Relaxed structures from a DFT study of a free-standing 0.45 nm thick (110) film of TiN (Fm-3m); 3 atomic layers

They can include metastable forms, forms that only their symmetry keeps from distorting, and reference structures, such as a clean host or a free molecule. Many lattices were held, and may come from another functional.

A film (3 N and 3 Ti atoms), relaxed in PBEsol:
6
Lattice="2.9943 0 0 0 4.2346 0 0 0 18" pbc="T T F"
N 0 2.117 7.538
Ti 0 0 7.674
N 1.497 0 9
Ti 1.497 2.117 9
Ti 0 0 10.326
N 0 2.117 10.462

A film (3 N and 3 Ti atoms), relaxed in r2SCAN:
6
Lattice="2.9943 0 0 0 4.2346 0 0 0 18" pbc="T T F"
N 0 2.117 7.528
Ti 0 0 7.659
N 1.497 0 9
Ti 1.497 2.117 9
Ti 0 0 10.341
N 0 2.117 10.472
